Relaxed structures from a DFT study of the aqueous equilibrium [Zr(H2O)8]⁴⁺ ⇌ [Zr(OH)(H2O)6]³⁺ + H2O + H⁺

They can include metastable forms and fragments. Learned potentials proposed many of the starting structures.

A dissolved species (16 H, 8 O and 1 Zr atoms, charge +4, singlet), relaxed in B3LYP-D4 in a continuum of water:
25
pbc="F F F"
Zr 0.018 0.022 -0.008
O 0.169 2.116 0.752
O -0.41 -0.363 -2.161
O -1.381 -1.722 0.013
O 1.562 1.058 -1.205
O 1.297 -1.743 -0.393
O 1.768 0.07 1.38
O -1.943 0.95 -0.442
O -0.847 -0.175 2.015
H -0.432 2.436 1.448
H 0.322 2.851 0.133
H 0.042 -1.072 -2.651
H -1.291 -0.245 -2.556
H -1.44 -2.296 0.797
H -1.483 -2.288 -0.772
H 2.398 1.371 -0.817
H 1.723 0.834 -2.138
H 0.962 -2.53 -0.858
H 2.234 -1.634 -0.634
H 2.076 -0.738 1.826
H 1.865 0.809 2.006
H -2.246 1.773 -0.022
H -2.728 0.415 -0.653
H -0.422 0.219 2.797
H -1.811 -0.12 2.142

A dissolved species (18 H, 9 O and 1 Zr atoms, charge +4, singlet), relaxed in B3LYP-D4 in a continuum of water:
28
pbc="F F F"
Zr -0.01 0.01 -0.001
O -0.512 -0.547 2.19
O 2.164 -0.063 -0.76
O 1.431 1.046 1.406
O -1.815 -1.337 0.142
O 0.946 -1.931 0.65
O -1.704 0.709 -1.415
O 0.537 1.858 -1.184
O 0.109 -1.131 -1.945
O -1.323 1.576 0.957
H 0.181 -0.914 2.765
H -1.039 0.07 2.725
H 2.891 -0.258 -0.144
H 2.376 -0.495 -1.605
H 1.979 1.779 1.077
H 1.144 1.29 2.303
H -1.925 -1.804 0.989
H -2.01 -1.971 -0.57
H 0.378 -2.656 0.965
H 1.65 -2.335 0.115
H -1.487 1.081 -2.287
H -2.512 0.178 -1.515
H 1.485 2.065 -1.254
H 0.061 2.695 -1.04
H 0.551 -1.998 -1.977
H -0.675 -1.193 -2.516
H -1.917 2.05 0.35
H -0.954 2.227 1.579

A dissolved species (16 H, 8 O and 1 Zr atoms, charge +4, singlet), relaxed in B3LYP-D4 in a continuum of water:
25
pbc="F F F"
Zr -0.028 0.013 0.021
O -0.266 -2.022 -0.868
O -0.826 2.069 -0.256
O 0.087 0.181 -2.184
O 0.343 1.119 1.911
O -0.945 -1.149 1.685
O -2.198 -0.149 -0.42
O 1.738 -1.123 0.717
O 1.803 1.228 -0.377
H 0.281 -2.291 -1.627
H -0.375 -2.802 -0.296
H -1 2.433 -1.143
H -0.545 2.803 0.318
H -0.648 -0.137 -2.739
H 0.466 0.965 -2.617
H 1.124 1.69 2.018
H 0.123 0.738 2.778
H -0.408 -1.702 2.279
H -1.822 -1.563 1.601
H -2.723 0.621 -0.699
H -2.576 -0.943 -0.838
H 2.318 -0.755 1.407
H 1.707 -2.088 0.843
H 1.743 2.072 -0.858
H 2.625 0.79 -0.658

A dissolved species (16 H, 8 O and 1 Zr atoms, charge +4, singlet), relaxed in B3LYP-D4 in a continuum of water:
25
pbc="F F F"
Zr -0.018 0.061 -0.045
O 1.693 0.13 1.347
O -1.039 -1.9 -0.209
O 1.384 1.43 -1.09
O 1.495 -1.343 -0.856
O -0.863 -0.366 1.967
O -2.158 0.626 -0.263
O -0.272 2.084 0.841
O -0.518 -0.023 -2.206
H -2.636 0.486 -1.099
H 2.152 -1.784 -0.29
H 0.083 0.33 -2.885
H 2.609 0.294 1.064
H -0.955 -1.276 2.299
H -1.152 2.443 1.047
H 2.183 1.096 -1.536
H -1.944 -2.046 0.118
H 1.705 -0.258 2.238
H -0.984 -0.789 -2.586
H -2.789 0.503 0.468
H -0.676 0.213 2.727
H 1.579 2.32 -0.751
H 1.326 -1.912 -1.626
H -0.563 -2.748 -0.172
H 0.357 2.43 1.499

A dissolved species with 12 outer waters (40 H, 20 O and 1 Zr atoms, charge +4, singlet), relaxed in B3LYP-D4 in a continuum of water:
61
pbc="F F F"
Zr 0.149 0.086 -0.701
O 1.859 0.459 0.64
O -0.724 -1.936 -0.587
O 1.462 1.327 -2.002
O 1.755 -1.34 -1.357
O -0.658 -0.173 1.312
O -1.988 0.644 -1.082
O -0.147 2.173 -0.055
O -0.293 -0.43 -2.881
H -2.433 0.12 -1.794
H 2.448 -1.674 -0.719
H -0.157 0.281 -3.528
H 2.779 0.546 0.257
H -0.645 -1.038 1.797
H -1.022 2.601 0.133
H 2.107 0.821 -2.523
H -1.703 -2.054 -0.415
H 1.942 -0.153 1.42
H -1.18 -0.826 -3.067
H -2.63 0.622 -0.32
H -1.12 0.515 1.864
H 1.949 2.15 -1.659
H 1.463 -2.116 -1.889
H -0.449 -2.605 -1.263
H 0.525 2.623 0.518
O -3.341 -2.17 -0.296
H -3.727 -2.951 0.129
H -3.633 -1.387 0.227
O 3.636 -2.177 0.342
H 3.951 -3.091 0.285
H 3.21 -2.076 1.226
O 0.454 -3.483 -2.461
H 0.123 -3.477 -3.373
H 0.728 -4.397 -2.285
O -2.889 -1.199 -2.86
H -3.611 -1.096 -3.498
H -3.235 -1.738 -2.115
O 2.196 -1.419 2.541
H 2.57 -1.225 3.414
H 1.332 -1.865 2.701
O -3.82 0.283 0.858
H -4.672 0.733 0.755
H -3.412 0.653 1.673
O -0.371 -2.469 2.661
H -0.834 -2.587 3.506
H -0.534 -3.284 2.159
O 2.792 3.385 -1.137
H 2.489 3.545 -0.214
H 2.591 4.201 -1.62
O 4.34 0.43 -0.3
H 4.994 0.87 0.265
H 4.419 -0.526 -0.096
O -2.159 1.552 2.648
H -2.099 1.769 3.59
H -2.222 2.402 2.155
O -2.368 3.484 0.711
H -2.237 4.444 0.774
H -3.203 3.367 0.23
O 1.69 3.509 1.401
H 2.136 3.013 2.106
H 1.43 4.355 1.8

A dissolved species with 12 outer waters (40 H, 20 O and 1 Zr atoms, charge +4, singlet), relaxed in B3LYP-D4 in a continuum of water:
61
pbc="F F F"
Zr 0.155 0.394 -0.416
O 1.894 0.483 0.984
O -0.726 -1.631 -0.567
O 1.67 1.771 -1.469
O 1.696 -0.917 -1.361
O -0.614 -0.147 1.559
O -2.024 0.951 -0.604
O -0.106 2.402 0.415
O -0.38 0.432 -2.558
H -2.487 0.55 -1.379
H 2.481 -1.289 -0.869
H 0.314 0.299 -3.273
H 2.772 0.691 0.575
H -0.558 -1.07 1.917
H -0.97 2.771 0.738
H 2.619 1.546 -1.318
H -1.698 -1.775 -0.376
H 2.039 -0.314 1.57
H -1.204 -0.031 -2.832
H -2.637 0.783 0.162
H -1.084 0.444 2.209
H 1.574 2.715 -1.262
H 1.376 -1.613 -1.982
H -0.5 -2.162 -1.368
H 0.618 2.791 0.99
O -2.934 -0.578 -2.656
H -3.246 -1.241 -2.004
H -3.692 -0.361 -3.219
O -3.327 -1.959 -0.241
H -3.669 -2.809 0.075
H -3.62 -1.277 0.407
O 4.102 0.913 -0.511
H 4.876 1.423 -0.228
H 4.352 -0.034 -0.467
O 2.387 -1.757 2.328
H 1.509 -2.189 2.45
H 2.787 -1.703 3.21
O -2.3 3.523 1.491
H -2.171 4.459 1.71
H -3.139 3.485 1.002
O -3.815 0.268 1.303
H -3.387 0.55 2.142
H -4.671 0.722 1.271
O 1.881 3.262 1.924
H 1.626 3.639 2.781
H 2.198 2.364 2.124
O -0.232 -2.633 2.5
H -0.585 -2.864 3.374
H -0.522 -3.345 1.907
O -2.097 1.353 3.151
H -1.98 1.463 4.106
H -2.161 2.254 2.757
O 0.337 -2.799 -2.766
H 0.589 -3.736 -2.793
H -0.004 -2.59 -3.65
O 1.396 0.025 -4.452
H 1.617 0.827 -4.952
H 2.233 -0.25 -4.043
O 3.816 -1.829 -0.044
H 3.438 -1.971 0.854
H 4.188 -2.679 -0.324

A dissolved species with 12 outer waters (40 H, 20 O and 1 Zr atoms, charge +4, singlet), relaxed in B3LYP-D4 in a continuum of water:
61
pbc="F F F"
Zr -0.334 0.44 -0.639
O 1.369 0.35 0.716
O -1.079 -1.623 -0.631
O 0.959 1.877 -1.749
O 1.256 -0.742 -1.658
O -1.182 0.091 1.427
O -2.472 0.977 -0.819
O -0.605 2.486 0.23
O -1.027 0.277 -2.793
H -3.097 0.49 -1.419
H 1.819 -1.45 -1.242
H -0.404 -0.071 -3.479
H 2.318 0.245 0.429
H -0.985 -0.779 1.857
H -1.46 2.679 0.685
H 1.947 1.721 -1.913
H -2.028 -1.853 -0.452
H 1.35 0.194 1.7
H -1.898 -0.158 -2.938
H -2.955 1.429 -0.088
H -1.007 0.774 2.123
H 0.837 2.818 -1.55
H 1.261 -0.871 -2.635
H -0.511 -2.349 -0.242
H 0.118 2.87 0.796
O 0.427 -3.434 0.608
H 0.156 -4.364 0.579
H 0.192 -3.098 1.511
O -0.345 -2.109 2.804
H -0.859 -2.471 3.541
H 0.363 -1.547 3.201
O 2.763 -2.607 -0.488
H 2.012 -3.032 -0.003
H 3.116 -3.284 -1.085
O -3.659 -2.341 -0.415
H -4.193 -2.014 0.327
H -3.803 -3.301 -0.433
O 3.517 1.549 -2.1
H 3.774 0.9 -1.403
H 3.737 1.124 -2.943
O 1.16 3.515 1.946
H 2.076 3.194 1.921
H 1.223 4.482 1.993
O 3.888 -0.157 0.023
H 3.725 -1.122 -0.084
H 4.575 -0.062 0.7
O -3.145 2.622 1.197
H -3.725 3.385 1.049
H -3.328 2.322 2.102
O -3.619 -0.627 -2.566
H -4.425 -0.47 -3.082
H -3.809 -1.368 -1.947
O -0.476 1.828 3.429
H -1.05 2.192 4.119
H 0.033 2.581 3.056
O 0.915 -0.784 -4.339
H 0.736 -1.594 -4.842
H 1.449 -0.22 -4.922
O 1.392 -0.117 3.352
H 2.227 -0.005 3.832
H 0.791 0.609 3.645

A dissolved species with 12 outer waters (40 H, 20 O and 1 Zr atoms, charge +4, singlet), relaxed in B3LYP-D4 in a continuum of water:
61
pbc="F F F"
Zr 0.076 -0.354 -0.791
O 1.783 -0.027 0.575
O -0.738 -2.44 -0.935
O 1.329 1.056 -2.016
O 1.663 -1.747 -1.504
O -0.665 -0.811 1.202
O -2.132 -0.131 -1.035
O -0.413 1.676 -0.128
O -0.374 -0.609 -3.027
H -2.457 0.461 -1.751
H 1.859 -2.515 -0.924
H -1.005 0.079 -3.363
H 2.689 0.224 0.249
H -0.581 -1.715 1.614
H -1.297 1.897 0.266
H 1.976 0.64 -2.619
H -1.58 -2.656 -0.447
H 1.648 0.423 1.452
H -0.794 -1.465 -3.214
H -2.771 -0.157 -0.276
H -0.888 -0.15 1.915
H 1.822 1.823 -1.602
H 2.508 -1.391 -1.91
H -0.096 -3.151 -0.688
H 0.236 2.307 0.29
O -2.853 -3.107 0.569
H -3.525 -3.717 0.23
H -3.322 -2.266 0.78
O 1.265 -3.922 0.143
H 1.435 -4.863 -0.01
H 0.768 -3.861 0.991
O -2.326 1.251 -3.371
H -3.024 1.137 -4.035
H -2.085 2.191 -3.407
O 3.647 -0.491 -2.639
H 4.333 -0.911 -3.179
H 4.099 -0.059 -1.876
O -3.806 -0.535 1.026
H -3.504 -0.163 1.871
H -4.748 -0.311 0.963
O -1.294 0.983 3.054
H -1.858 1.604 2.535
H -1.826 0.687 3.808
O 2.801 3.017 -0.977
H 2.301 3.331 -0.183
H 3.002 3.798 -1.515
O -2.642 2.439 1.158
H -3.489 2.041 0.897
H -2.793 3.398 1.168
O 1.416 1.314 2.882
H 0.472 1.211 3.143
H 1.95 1.143 3.672
O 1.221 3.369 1.155
H 0.815 4.176 1.506
H 1.404 2.779 1.927
O 4.188 0.794 -0.32
H 4.949 0.846 0.278
H 3.913 1.721 -0.518
O -0.576 -3.306 2.123
H -1.464 -3.494 1.744
H -0.639 -3.489 3.073

A dissolved species with 12 outer waters (40 H, 20 O and 1 Zr atoms, charge +4, singlet), relaxed in B3LYP-D4 in a continuum of water:
61
pbc="F F F"
Zr -0.366 0.391 -0.487
O 1.368 0.609 0.873
O -1.523 -1.545 -0.8
O 0.951 1.752 -1.596
O 1.115 -1.216 -1.013
O -1.117 -0.199 1.475
O -2.443 1.155 -0.843
O -0.603 2.393 0.469
O -0.777 0.094 -2.692
H -3.08 0.536 -1.284
H 1.401 -1.796 -0.249
H -0.438 0.789 -3.279
H 2.287 0.784 0.536
H -1.165 -1.154 1.729
H -1.497 2.611 0.836
H 1.673 1.304 -2.114
H -2.452 -1.477 -1.123
H 1.445 0.101 1.72
H -0.49 -0.786 -3.075
H -2.905 1.546 -0.065
H -1.124 0.39 2.285
H 1.4 2.504 -1.099
H 0.827 -1.811 -1.751
H -1.493 -2.197 -0.056
H 0.043 2.637 1.18
O 1.652 -2.75 1.107
H 2.333 -3.44 1.101
H 1.843 -2.172 1.882
O 0.12 -2.321 -3.27
H 0.66 -2.525 -4.049
H -0.608 -2.996 -3.238
O 1.73 -0.854 3.099
H 0.994 -0.922 3.729
H 2.508 -0.621 3.632
O 3.002 0.327 -2.567
H 3.356 0.21 -3.462
H 2.612 -0.527 -2.306
O 0.846 3.121 2.641
H 0.881 4.057 2.894
H 1.738 2.773 2.801
O -3.928 -0.855 -1.853
H -4.794 -1.044 -1.456
H -4.054 -0.937 -2.812
O -1.282 1.516 3.458
H -0.506 2.116 3.365
H -1.301 1.229 4.383
O -1.048 -2.867 1.485
H -1.471 -3.592 1.97
H -0.084 -3.067 1.426
O -3.074 2.442 1.505
H -2.71 2.151 2.37
H -3.586 3.247 1.673
O 2.371 3.588 -0.326
H 3.058 2.918 -0.114
H 1.968 3.806 0.531
O -1.956 -4.057 -3.127
H -1.797 -4.798 -2.52
H -2.712 -3.586 -2.741
O 3.801 1.229 -0.089
H 3.779 0.886 -1.01
H 4.621 0.903 0.31

A dissolved species with 12 outer waters (40 H, 20 O and 1 Zr atoms, charge +4, singlet), relaxed in B3LYP-D4 in a continuum of water:
61
pbc="F F F"
Zr -0.435 0.362 -0.089
O 1.403 0.493 1.148
O -1.549 -1.595 -0.27
O 0.81 1.802 -1.221
O 0.959 -1.083 -0.942
O -1.074 -0.188 1.937
O -2.526 1.051 -0.168
O -0.596 2.343 1.025
O -1.016 0.221 -2.244
H -3.135 0.633 -0.825
H 1.558 -1.676 -0.41
H -0.836 0.98 -2.871
H 2.269 0.547 0.647
H -0.976 -1.1 2.333
H -1.325 2.93 0.766
H 1.464 1.444 -1.888
H -2.403 -1.631 0.19
H 1.533 -0.182 1.868
H -1.939 -0.077 -2.42
H -3.042 1.29 0.665
H -1.177 0.47 2.671
H 1.273 2.506 -0.705
H 0.983 -1.355 -1.894
H -1.056 -2.431 -0.025
H 0.222 2.902 1.046
O -0.241 -3.762 0.554
H -0.429 -4.649 0.211
H 0.732 -3.623 0.482
O 2.642 0.765 -2.827
H 3.024 1.29 -3.547
H 2.267 -0.046 -3.239
O -0.628 -2.586 2.975
H -0.593 -3.203 2.205
H -1.202 -2.99 3.643
O -3.778 1.803 2.01
H -4.516 1.237 2.284
H -3.122 1.747 2.741
O -0.628 2.215 -3.952
H 0.129 2.746 -3.657
H -0.388 1.915 -4.843
O 1.869 -1.474 2.917
H 1.024 -1.911 3.174
H 2.388 -1.357 3.727
O 2.317 -2.777 0.565
H 2.369 -2.379 1.467
H 3.196 -3.127 0.355
O -3.718 -0.236 -2.227
H -4.105 -1.114 -2.081
H -4.318 0.216 -2.842
O 1.715 3.645 0.551
H 2.521 3.457 1.06
H 1.731 4.599 0.373
O 1.315 -1.562 -3.559
H 1.779 -2.361 -3.856
H 0.54 -1.48 -4.139
O -1.681 1.578 3.866
H -1.131 2.37 3.977
H -1.842 1.245 4.763
O 3.69 0.656 -0.217
H 4.242 -0.127 -0.072
H 3.445 0.625 -1.168
